Relaxed structures from a DFT study of the 90° Shockley partial in ZnTe (F-43m)

They can include metastable forms and reference structures, such as a clean host or a free molecule. Learned potentials proposed many of the starting structures, and made any amorphous part.

A clean dipole's atoms and cell (144 Te and 144 Zn atoms), relaxed in r2SCAN:
288
Lattice="21.3206 -21.278 -0.0007 23.5953 21.278 -0.0002 0 0 8.6483" pbc="T T T"
Te 23.685 -18.162 0.001
Te 26.003 -14.514 0.008
Zn 10.996 -6.672 0.007
Te 11.047 -3.938 0.033
Zn 13.633 -3.159 0.021
Te 5.453 -0.445 0.027
Zn 2.849 0.492 0.013
Te 9.602 3.4 0.003
Zn 4.739 4.156 0.038
Te 19.977 -18.184 2.157
Zn 22.41 -17.245 2.157
Te 14.776 -14.695 2.158
Te 22.296 -14.605 2.157
Zn 17.255 -13.789 2.158
Zn 24.728 -13.629 2.157
Te 17.244 -11.118 2.158
Te 24.72 -11.011 2.157
Te 32.19 -10.997 2.157
Zn 12.224 -10.27 2.158
Zn 19.733 -10.212 2.158
Zn 27.197 -10.091 2.157
Te 12.26 -7.561 2.158
Te 19.774 -7.555 2.158
Te 34.666 -7.569 2.157
Te 27.218 -7.479 2.157
Zn 7.185 -6.699 2.158
Zn 14.782 -6.712 2.158
Zn 37.146 -6.68 2.157
Zn 22.274 -6.634 2.157
Zn 29.725 -6.598 2.157
Te 37.076 -4.085 2.157
Te 7.111 -3.993 2.158
Te 14.894 -4.026 2.158
Te 22.378 -3.99 2.158
Te 29.771 -3.995 2.158
Zn 9.626 -3.209 2.158
Zn 17.444 -3.13 2.158
Zn 24.897 -3.064 2.158
Zn 32.273 -3.065 2.157
Zn 39.496 -3.137 2.157
Te 1.717 -0.466 2.158
Te 17.701 -0.476 2.158
Te 32.534 -0.514 2.158
Te 39.317 -0.502 2.157
Te 9.18 -0.434 2.158
Te 25.119 -0.427 2.158
Zn 36.729 0.232 2.157
Zn 20.25 0.455 2.158
Zn 27.665 0.464 2.158
Zn 44.078 0.466 2.157
Zn 6.578 0.602 2.158
Zn 13.41 0.735 2.158
Te 35.996 2.934 2.157
Te 20.59 3.089 2.158
Te 28.138 3.099 2.158
Te 6.026 3.188 2.158
Te 13.228 3.283 2.158
Zn 30.782 3.893 2.157
Zn 38.452 3.897 2.157
Zn 23.134 4 2.158
Zn 15.782 4.09 2.158
Zn 8.362 4.297 2.158
Te 30.776 6.594 2.158
Te 15.818 6.698 2.158
Te 23.242 6.651 2.158
Te 8.386 6.868 2.158
Zn 33.323 7.394 2.157
Zn 25.767 7.526 2.158
Zn 18.329 7.564 2.158
Zn 10.889 7.686 2.158
Te 33.322 10.121 2.157
Te 18.333 10.186 2.158
Te 25.795 10.191 2.158
Zn 28.304 11.05 2.158
Zn 13.381 11.114 2.158
Zn 20.821 11.083 2.158
Te 20.784 13.719 2.158
Te 28.281 13.731 2.158
Zn 23.257 14.611 2.158
Te 23.164 17.26 2.158
Zn 25.626 18.15 2.158
Te 23.685 -18.162 4.314
Zn 18.676 -17.3 4.321
Te 18.555 -14.644 4.32
Te 26.003 -14.514 4.307
Zn 21.019 -13.73 4.32
Zn 28.445 -13.56 4.318
Te 13.476 -11.155 4.322
Te 20.996 -11.081 4.32
Te 28.442 -10.963 4.32
Zn 15.973 -10.26 4.321
Zn 23.469 -10.146 4.323
Zn 30.945 -10.111 4.318
Te 16.022 -7.577 4.324
Te 8.484 -7.533 4.32
Te 23.504 -7.511 4.321
Te 30.936 -7.514 4.319
Zn 10.996 -6.672 4.308
Zn 18.534 -6.684 4.32
Zn 33.44 -6.655 4.319
Zn 25.999 -6.589 4.319
Te 33.422 -4.078 4.319
Te 18.646 -4.021 4.323
Te 26.084 -3.964 4.319
Te 11.047 -3.938 4.282
Zn 13.633 -3.159 4.295
Zn 5.816 -3.147 4.343
Zn 21.175 -3.101 4.321
Zn 28.606 -3.072 4.32
Zn 35.885 -3.104 4.319
Te 35.606 -0.555 4.318
Te 13.973 -0.471 4.347
Te 21.422 -0.456 4.317
Te 42.96 -0.466 4.323
Te 5.453 -0.445 4.289
Te 28.787 -0.449 4.32
Zn 31.382 0.248 4.32
Zn 40.405 0.433 4.321
Zn 2.849 0.492 4.304
Zn 16.566 0.457 4.332
Zn 23.956 0.475 4.319
Zn 9.652 0.867 4.329
Te 31.984 2.976 4.319
Te 16.883 3.089 4.318
Te 24.338 3.111 4.32
Te 39.815 3.061 4.32
Te 9.602 3.4 4.312
Zn 34.622 3.698 4.319
Zn 19.416 4.002 4.32
Zn 26.917 3.977 4.32
Zn 4.739 4.156 4.278
Te 34.569 6.473 4.319
Te 19.516 6.64 4.321
Te 26.999 6.648 4.32
Te 12.108 6.793 4.324
Zn 37.052 7.411 4.32
Zn 22.026 7.542 4.321
Zn 29.542 7.485 4.32
Zn 14.626 7.613 4.325
Te 14.609 10.216 4.322
Te 22.054 10.188 4.321
Te 29.561 10.178 4.32
Zn 32.078 11.025 4.321
Zn 17.106 11.085 4.321
Zn 24.551 11.074 4.321
Te 17.065 13.696 4.32
Te 24.524 13.732 4.322
Zn 19.527 14.611 4.32
Zn 27.011 14.603 4.324
Te 19.442 17.238 4.319
Te 26.927 17.277 4.327
Zn 21.879 18.159 4.318
Zn 12.115 4.207 4.363
Te 19.987 -18.184 6.481
Zn 22.423 -17.246 6.481
Te 14.776 -14.697 6.482
Te 22.301 -14.607 6.482
Zn 17.254 -13.791 6.482
Zn 24.742 -13.654 6.481
Te 17.246 -11.12 6.482
Te 24.724 -11.027 6.482
Te 32.187 -10.991 6.481
Zn 12.222 -10.255 6.482
Zn 19.733 -10.212 6.482
Zn 27.195 -10.09 6.481
Te 19.776 -7.555 6.482
Te 34.665 -7.567 6.481
Te 12.246 -7.54 6.482
Te 27.218 -7.479 6.482
Zn 14.771 -6.694 6.482
Zn 37.146 -6.68 6.481
Zn 7.222 -6.637 6.482
Zn 22.274 -6.631 6.482
Zn 29.725 -6.6 6.482
Te 37.077 -4.085 6.481
Te 14.857 -4.003 6.482
Te 22.382 -3.988 6.482
Te 29.771 -3.997 6.482
Te 7.223 -3.9 6.482
Zn 9.793 -3.19 6.482
Zn 17.422 -3.135 6.482
Zn 24.899 -3.063 6.482
Zn 32.272 -3.065 6.482
Zn 39.497 -3.137 6.481
Te 1.742 -0.453 6.482
Te 17.72 -0.481 6.482
Te 32.534 -0.515 6.482
Te 39.314 -0.503 6.481
Te 10.226 -0.428 6.482
Te 25.117 -0.426 6.482
Zn 36.726 0.232 6.481
Zn 20.264 0.456 6.482
Zn 27.664 0.464 6.482
Zn 44.095 0.467 6.481
Zn 12.818 0.551 6.482
Zn 5.946 0.773 6.482
Te 35.994 2.934 6.481
Te 13.213 3.15 6.482
Te 20.593 3.091 6.482
Te 28.138 3.099 6.482
Te 5.972 3.328 6.482
Zn 30.782 3.892 6.482
Zn 38.451 3.895 6.481
Zn 15.75 4.038 6.482
Zn 23.137 4.003 6.482
Zn 8.402 4.275 6.482
Te 30.777 6.593 6.482
Te 15.802 6.66 6.482
Te 23.248 6.655 6.482
Te 8.38 6.856 6.482
Zn 33.325 7.393 6.482
Zn 18.312 7.548 6.482
Zn 25.773 7.535 6.482
Zn 10.881 7.694 6.482
Te 33.324 10.119 6.482
Te 18.326 10.174 6.482
Te 25.808 10.203 6.482
Zn 13.379 11.117 6.482
Zn 20.815 11.077 6.482
Zn 28.319 11.073 6.482
Te 20.78 13.715 6.482
Te 28.314 13.763 6.482
Zn 23.252 14.611 6.482
Te 23.157 17.262 6.482
Zn 25.612 18.16 6.482
Zn 18.676 -17.3 8.642
Te 18.555 -14.644 8.643
Zn 21.019 -13.73 8.643
Zn 28.445 -13.56 8.645
Te 13.476 -11.155 8.641
Te 20.996 -11.081 8.643
Te 28.442 -10.963 8.643
Zn 15.973 -10.26 8.642
Zn 23.469 -10.146 8.64
Zn 30.945 -10.111 8.645
Te 16.022 -7.577 8.639
Te 8.484 -7.533 8.644
Te 23.504 -7.511 8.643
Te 30.936 -7.514 8.644
Zn 18.534 -6.684 8.643
Zn 33.44 -6.655 8.644
Zn 25.999 -6.589 8.644
Te 33.422 -4.078 8.644
Te 18.646 -4.021 8.64
Te 26.084 -3.964 8.644
Zn 5.816 -3.147 8.621
Zn 21.175 -3.101 8.642
Zn 28.606 -3.072 8.644
Zn 35.885 -3.104 8.643
Te 35.606 -0.555 8.644
Te 13.973 -0.471 8.617
Te 21.422 -0.456 8.646
Te 42.959 -0.466 8.64
Te 28.787 -0.449 8.644
Zn 31.381 0.248 8.644
Zn 40.405 0.433 8.642
Zn 16.566 0.457 8.632
Zn 23.956 0.475 8.645
Zn 9.652 0.867 8.636
Te 31.984 2.976 8.644
Te 16.883 3.089 8.646
Te 24.338 3.111 8.644
Te 39.815 3.061 8.643
Zn 34.622 3.698 8.644
Zn 19.416 4.002 8.643
Zn 26.917 3.977 8.644
Zn 12.115 4.207 8.601
Te 34.569 6.473 8.644
Te 19.516 6.64 8.643
Te 26.999 6.648 8.644
Te 12.108 6.793 8.64
Zn 37.052 7.411 8.643
Zn 22.026 7.542 8.643
Zn 29.542 7.485 8.643
Zn 14.626 7.613 8.639
Te 14.609 10.216 8.643
Te 22.054 10.188 8.643
Te 29.561 10.178 8.643
Zn 32.078 11.025 8.642
Zn 17.106 11.085 8.643
Zn 24.551 11.074 8.642
Te 17.065 13.696 8.644
Te 24.524 13.732 8.642
Zn 19.527 14.611 8.644
Zn 27.011 14.603 8.64
Te 19.441 17.238 8.645
Te 26.927 17.277 8.636
Zn 21.879 18.159 8.645

A clean dipole's atoms and cell (144 Te and 144 Zn atoms), relaxed in r2SCAN:
288
Lattice="21.3189 -21.278 -0.0011 23.5973 21.278 -0.0003 0 0 8.6483" pbc="T T T"
Te 22.153 -18.19 0.017
Zn 24.585 -17.251 0.017
Te 16.952 -14.7 0.017
Te 24.472 -14.611 0.017
Zn 19.43 -13.795 0.017
Zn 26.904 -13.635 0.017
Te 11.902 -11.163 0.017
Te 19.42 -11.123 0.017
Te 26.896 -11.017 0.017
Zn 14.4 -10.275 0.017
Zn 21.909 -10.218 0.017
Zn 29.373 -10.097 0.017
Te 14.435 -7.566 0.017
Te 21.95 -7.561 0.017
Te 29.394 -7.485 0.017
Zn 9.36 -6.705 0.017
Zn 16.958 -6.718 0.017
Zn 24.45 -6.64 0.017
Zn 31.9 -6.604 0.017
Te 39.251 -4.09 0.016
Te 9.287 -3.998 0.017
Te 17.07 -4.031 0.017
Te 24.554 -3.995 0.017
Te 31.947 -4.001 0.017
Zn 11.802 -3.215 0.017
Zn 4.206 -3.134 0.018
Zn 19.621 -3.136 0.017
Zn 27.072 -3.07 0.017
Zn 34.448 -3.071 0.017
Te 3.893 -0.472 0.017
Te 19.878 -0.482 0.017
Te 34.71 -0.52 0.017
Te 41.493 -0.508 0.016
Te 11.357 -0.44 0.017
Te 27.296 -0.432 0.017
Zn 38.904 0.226 0.017
Zn 22.427 0.45 0.017
Zn 1.338 0.46 0.018
Zn 29.842 0.459 0.018
Zn 8.755 0.596 0.017
Zn 15.587 0.729 0.017
Te 38.173 2.929 0.017
Te 22.767 3.083 0.017
Te 30.315 3.093 0.017
Te 8.204 3.182 0.018
Te 15.406 3.277 0.018
Zn 32.959 3.887 0.017
Zn 40.629 3.891 0.017
Zn 25.311 3.994 0.017
Zn 17.96 4.084 0.018
Zn 10.539 4.291 0.017
Te 25.419 6.645 0.017
Te 32.953 6.588 0.017
Te 17.996 6.693 0.017
Te 10.563 6.862 0.018
Zn 35.5 7.389 0.017
Zn 27.944 7.52 0.017
Zn 20.507 7.559 0.017
Zn 13.067 7.68 0.018
Te 20.51 10.181 0.017
Te 27.973 10.185 0.017
Te 13.047 10.276 0.018
Zn 30.482 11.044 0.017
Zn 15.559 11.109 0.018
Zn 22.999 11.078 0.017
Te 15.522 13.703 0.018
Te 22.961 13.713 0.017
Te 30.459 13.725 0.017
Zn 18.002 14.592 0.018
Zn 25.434 14.605 0.017
Te 25.342 17.255 0.017
Zn 20.353 18.136 0.017
Te 13.223 -3.944 2.142
Te 7.629 -0.452 2.148
Zn 6.917 4.15 2.138
Te 18.395 -18.223 2.18
Zn 20.851 -17.306 2.181
Te 20.731 -14.65 2.179
Te 28.178 -14.52 2.166
Zn 15.633 -13.872 2.18
Zn 23.195 -13.736 2.18
Te 15.651 -11.16 2.181
Te 23.172 -11.087 2.179
Te 30.618 -10.969 2.179
Zn 10.658 -10.259 2.181
Zn 18.148 -10.266 2.18
Zn 25.645 -10.152 2.182
Zn 33.121 -10.117 2.177
Te 18.197 -7.583 2.184
Te 10.66 -7.539 2.179
Te 25.68 -7.517 2.18
Te 33.111 -7.519 2.178
Zn 13.172 -6.677 2.167
Zn 20.71 -6.69 2.179
Zn 35.616 -6.661 2.178
Zn 28.175 -6.595 2.179
Te 35.597 -4.084 2.179
Te 5.508 -4.007 2.187
Te 20.822 -4.027 2.182
Te 28.26 -3.97 2.178
Zn 7.991 -3.153 2.202
Zn 15.81 -3.164 2.154
Zn 23.351 -3.107 2.18
Zn 30.781 -3.077 2.179
Zn 38.06 -3.109 2.179
Te 37.781 -0.559 2.178
Te 16.149 -0.477 2.206
Te 23.598 -0.462 2.177
Te 30.964 -0.455 2.18
Zn 33.559 0.242 2.179
Zn 42.581 0.427 2.18
Zn 5.026 0.486 2.163
Zn 18.743 0.452 2.191
Zn 26.132 0.47 2.178
Zn 11.828 0.861 2.188
Te 34.161 2.97 2.179
Te 4.542 3.11 2.174
Te 19.06 3.083 2.177
Te 26.515 3.105 2.179
Te 11.779 3.395 2.171
Zn 36.799 3.693 2.179
Zn 21.593 3.997 2.18
Zn 29.094 3.971 2.179
Zn 14.293 4.202 2.222
Te 36.747 6.468 2.178
Te 21.693 6.634 2.18
Te 29.177 6.642 2.179
Te 14.286 6.788 2.184
Zn 24.203 7.536 2.181
Zn 31.72 7.479 2.18
Zn 16.803 7.608 2.184
Zn 9.301 7.712 2.179
Te 16.786 10.211 2.181
Te 24.231 10.182 2.18
Te 31.739 10.172 2.179
Zn 19.284 11.08 2.18
Zn 26.729 11.068 2.181
Te 19.242 13.691 2.18
Te 26.701 13.727 2.181
Zn 21.705 14.605 2.179
Zn 29.188 14.597 2.183
Te 21.619 17.233 2.179
Zn 24.057 18.154 2.178
Te 23.817 20.806 2.183
Te 22.162 -18.189 4.341
Zn 24.598 -17.251 4.341
Te 16.952 -14.703 4.341
Te 24.476 -14.613 4.341
Zn 19.43 -13.797 4.341
Zn 26.917 -13.66 4.341
Te 11.905 -11.164 4.341
Te 19.421 -11.126 4.341
Te 26.9 -11.033 4.341
Zn 14.397 -10.261 4.341
Zn 21.909 -10.218 4.341
Zn 29.371 -10.096 4.341
Te 21.952 -7.561 4.341
Te 14.422 -7.546 4.341
Te 29.393 -7.485 4.341
Zn 16.947 -6.699 4.341
Zn 9.397 -6.643 4.342
Zn 24.45 -6.637 4.341
Zn 31.901 -6.606 4.341
Te 39.252 -4.09 4.34
Te 17.033 -4.009 4.341
Te 24.558 -3.994 4.341
Te 31.946 -4.002 4.341
Te 9.399 -3.906 4.341
Zn 11.969 -3.196 4.341
Zn 4.193 -3.123 4.342
Zn 19.598 -3.141 4.341
Zn 27.075 -3.069 4.341
Zn 34.447 -3.071 4.341
Te 3.917 -0.458 4.342
Te 19.896 -0.487 4.341
Te 34.71 -0.521 4.342
Te 41.489 -0.509 4.34
Te 12.402 -0.433 4.341
Te 27.294 -0.432 4.341
Zn 38.901 0.226 4.34
Zn 1.356 0.461 4.342
Zn 14.994 0.545 4.341
Zn 22.44 0.451 4.341
Zn 29.84 0.459 4.341
Zn 8.122 0.767 4.342
Te 38.171 2.928 4.341
Te 15.391 3.144 4.342
Te 22.77 3.085 4.341
Te 30.315 3.093 4.341
Te 8.15 3.322 4.342
Zn 32.96 3.887 4.341
Zn 40.628 3.889 4.341
Zn 17.927 4.033 4.342
Zn 25.314 3.997 4.341
Zn 10.58 4.269 4.342
Te 25.425 6.65 4.341
Te 32.954 6.587 4.341
Te 17.979 6.654 4.342
Te 10.557 6.85 4.342
Zn 35.502 7.387 4.341
Zn 20.489 7.542 4.341
Zn 27.951 7.529 4.341
Zn 13.058 7.688 4.342
Te 20.504 10.169 4.342
Te 27.985 10.197 4.341
Te 13.043 10.281 4.342
Zn 15.556 11.111 4.342
Zn 22.992 11.072 4.341
Zn 30.496 11.067 4.341
Te 15.522 13.705 4.342
Te 22.957 13.709 4.341
Te 30.492 13.758 4.341
Zn 18.002 14.593 4.341
Zn 25.429 14.605 4.341
Te 25.335 17.256 4.341
Zn 20.354 18.136 4.342
Te 18.395 -18.223 6.502
Zn 20.851 -17.306 6.501
Te 20.731 -14.65 6.503
Te 28.179 -14.52 6.516
Zn 15.633 -13.872 6.502
Zn 23.195 -13.736 6.502
Te 15.651 -11.16 6.501
Te 23.172 -11.087 6.502
Te 30.618 -10.969 6.502
Zn 10.658 -10.259 6.501
Zn 18.148 -10.266 6.502
Zn 25.645 -10.152 6.499
Zn 33.121 -10.117 6.505
Te 18.197 -7.583 6.498
Te 10.66 -7.539 6.503
Te 25.68 -7.517 6.502
Te 33.112 -7.519 6.503
Zn 13.172 -6.677 6.515
Zn 20.71 -6.69 6.503
Zn 35.616 -6.66 6.503
Zn 28.175 -6.595 6.503
Te 35.597 -4.084 6.503
Te 5.508 -4.007 6.496
Te 20.822 -4.027 6.5
Te 28.259 -3.97 6.503
Te 13.222 -3.944 6.541
Zn 7.991 -3.153 6.481
Zn 15.809 -3.165 6.528
Zn 23.352 -3.107 6.502
Zn 30.781 -3.077 6.503
Zn 38.06 -3.109 6.503
Te 37.782 -0.56 6.503
Te 7.629 -0.451 6.535
Te 16.149 -0.477 6.476
Te 23.598 -0.462 6.506
Te 30.962 -0.455 6.503
Zn 33.557 0.241 6.503
Zn 42.581 0.427 6.501
Zn 5.025 0.486 6.52
Zn 18.743 0.452 6.492
Zn 26.133 0.469 6.504
Zn 11.829 0.861 6.495
Te 34.16 2.97 6.503
Te 4.542 3.11 6.51
Te 19.06 3.083 6.506
Te 26.515 3.105 6.504
Te 11.78 3.394 6.511
Zn 36.799 3.693 6.504
Zn 21.593 3.997 6.503
Zn 29.094 3.971 6.503
Zn 6.917 4.15 6.546
Zn 14.293 4.202 6.461
Te 36.747 6.467 6.503
Te 21.693 6.634 6.503
Te 29.177 6.642 6.503
Te 14.286 6.788 6.499
Zn 24.203 7.536 6.502
Zn 31.719 7.479 6.502
Zn 16.803 7.608 6.499
Zn 9.301 7.712 6.505
Te 16.786 10.211 6.502
Te 24.231 10.182 6.503
Te 31.739 10.172 6.503
Zn 19.284 11.08 6.503
Zn 26.729 11.068 6.502
Te 19.242 13.691 6.503
Te 26.702 13.727 6.501
Zn 21.705 14.605 6.504
Zn 29.188 14.597 6.499
Te 21.619 17.233 6.504
Zn 24.057 18.154 6.505
Te 23.817 20.806 6.5
